Relaxed structures from a DFT study of gaseous ReF5; name: rhenium pentafluoride

They can include metastable forms and fragments. An ion may have rearranged or come apart. Learned potentials proposed many of the starting structures.

The cation of ReF5 (5 F and 1 Re atoms, charge +1, doublet), relaxed in ωB97X-D3(BJ):
6
pbc="F F F"
Re 0.005 0.033 -0.05
F 0.145 0.908 -1.563
F 1.78 -0.348 -0.026
F -1.781 0.344 0.045
F -0.331 -1.707 0.04
F 0.181 0.769 1.554

The anion of ReF5 (5 F and 1 Re atoms, charge -1, quartet), relaxed in ωB97X-D3(BJ):
6
pbc="F F F"
Re -0.027 -0.116 -0.021
F 0.275 1.472 -1.042
F 1.848 -0.614 -0.126
F -1.942 0.218 0.049
F -0.441 -1.95 -0.367
F 0.287 0.99 1.506
